Relaxed structures: Pnnm PtGe2(110) on Fddd Ag2SO4(011)

2 cells of PtGe2(110) on 1 of Ag2SO4(011), with [001] along [100]; the film is strained by −1.8% and −4.4% in the plane and +2.3% along its normal. The learned potential PET-MAD placed the film on the substrate, for up to three pairs of terminations. DFT then relaxed up to 6 Å on each side of the interface, with the rest of the substrate held and the rest of the film rigid, and the same atoms of each slab alone.

The interface (20 Ag, 24 Ge, 40 O, 12 Pt and 10 S atoms), relaxed in r2SCAN+rVV10:
106
Lattice="5.7743 0 0 0 8.098 0 0 0 44.8" pbc="T T F"
O 3.51 0.457 6.579
O 3.679 4.506 6.577
Ag 1.54 1.268 6.948
Ag 5.655 5.317 6.943
O 5.27 1.856 7.52
O 1.922 5.903 7.527
S 4.416 0.644 7.722
S 2.78 4.694 7.725
O 1.896 3.509 7.881
O 5.301 7.558 7.872
O 3.641 0.815 8.992
O 3.562 4.867 8.991
Ag 5.603 3.493 9.247
Ag 1.594 7.54 9.247
Ag 2.846 2.67 10.244
Ag 4.365 6.719 10.244
O 0.85 1.332 10.539
O 0.593 5.382 10.539
O 4.93 2.666 11.615
O 2.288 6.715 11.615
S 0 1.453 11.753
S 1.444 5.502 11.753
O 4.93 0.24 11.891
O 2.288 4.29 11.891
O 0.844 1.578 12.967
O 0.6 5.627 12.967
Ag 2.887 0.299 13.187
Ag 4.331 4.348 13.187
Ag 1.444 3.473 14.274
Ag 0 7.522 14.274
O 3.487 2.194 14.494
O 3.731 6.243 14.494
O 5.175 3.531 15.571
O 2.043 7.58 15.571
S 4.331 2.318 15.708
S 2.887 6.367 15.708
O 5.175 1.106 15.846
O 2.043 5.155 15.846
O 3.487 2.443 16.923
O 3.731 6.492 16.923
Ag 1.444 1.164 17.142
Ag 0 5.213 17.142
Ag 4.331 0.289 18.23
Ag 2.887 4.338 18.23
O 0.844 3.059 18.45
O 0.6 7.108 18.45
O 2.288 0.347 19.526
O 4.93 4.396 19.526
S 0 3.184 19.664
S 1.444 7.233 19.664
O 4.93 1.971 19.802
O 2.288 6.02 19.802
O 0.854 3.302 20.876
O 0.591 7.349 20.884
Ag 4.294 6.184 21.125
Ag 2.817 1.878 21.228
Ag 5.688 1.105 22.106
O 3.556 3.924 22.093
Ag 1.469 5.19 22.201
O 3.498 7.977 22.719
S 4.214 3.959 23.427
O 5.154 5.129 23.438
O 4.97 2.697 23.626
O 1.752 1.189 23.781
O 1.707 6.855 23.904
S 2.569 8.055 23.868
O 3.208 4.139 24.484
O 3.408 0.019 25.13
Ag 0 6.225 25.4
Ag 0.285 2.028 25.576
Ge 1.497 4.13 26.69
Ge 4.391 4.083 26.662
Ge 3.011 8.017 27.138
Ge 0.131 8.048 27.261
Pt 2.987 5.729 28.031
Pt 1.57 1.809 28.091
Pt 4.427 1.794 28.072
Pt 0.097 5.805 28.167
Ge 0.105 3.534 29.114
Ge 3.005 3.537 29.135
Ge 1.579 6.442 30.066
Ge 4.388 6.445 30.066
Ge 1.558 0.755 30.392
Ge 4.434 0.755 30.393
Ge 0.11 3.654 31.53
Ge 2.997 3.652 31.547
Pt 0.108 1.411 32.407
Pt 2.995 1.411 32.407
Pt 1.55 5.459 32.405
Pt 4.437 5.459 32.405
Ge 0.106 7.259 33.257
Ge 2.993 7.259 33.257
Ge 1.551 2.071 34.418
Ge 4.438 2.071 34.418
Ge 1.552 4.479 34.736
Ge 4.439 4.479 34.736
Ge 0.108 7.367 35.678
Ge 2.995 7.367 35.678
Pt 1.551 1 36.713
Pt 4.438 1 36.713
Pt 0.108 5.145 36.7
Pt 2.996 5.145 36.7
Ge 0.107 2.867 37.489
Ge 2.994 2.867 37.489
Ge 1.545 6.841 38.205
Ge 4.432 6.841 38.205

The strained slab of Pnnm PtGe2(110) alone (24 Ge and 12 Pt atoms), relaxed in r2SCAN+rVV10:
36
Lattice="5.7743 0 0 0 8.098 0 0 0 25.6" pbc="T T F"
Ge 1.3 4.195 7.074
Ge 4.187 4.195 7.074
Ge 2.743 0.073 7.682
Ge 5.631 0.073 7.682
Pt 1.3 1.94 8.484
Pt 4.187 1.94 8.484
Pt 2.743 5.902 8.477
Pt 5.63 5.902 8.477
Ge 2.744 3.679 9.503
Ge 5.631 3.679 9.503
Ge 1.3 6.566 10.457
Ge 4.187 6.566 10.457
Ge 1.3 0.87 10.795
Ge 4.188 0.87 10.795
Ge 2.743 3.78 11.929
Ge 5.63 3.78 11.929
Pt 2.744 1.537 12.805
Pt 5.631 1.537 12.805
Pt 1.299 5.585 12.802
Pt 4.186 5.585 12.802
Ge 2.743 7.385 13.654
Ge 5.63 7.385 13.654
Ge 1.3 2.197 14.815
Ge 4.187 2.197 14.815
Ge 1.302 4.606 15.134
Ge 4.189 4.606 15.134
Ge 2.744 7.494 16.075
Ge 5.631 7.494 16.075
Pt 1.3 1.126 17.11
Pt 4.187 1.126 17.11
Pt 2.745 5.271 17.097
Pt 5.632 5.271 17.097
Ge 2.744 2.993 17.886
Ge 5.631 2.993 17.886
Ge 1.295 6.968 18.602
Ge 4.182 6.968 18.602
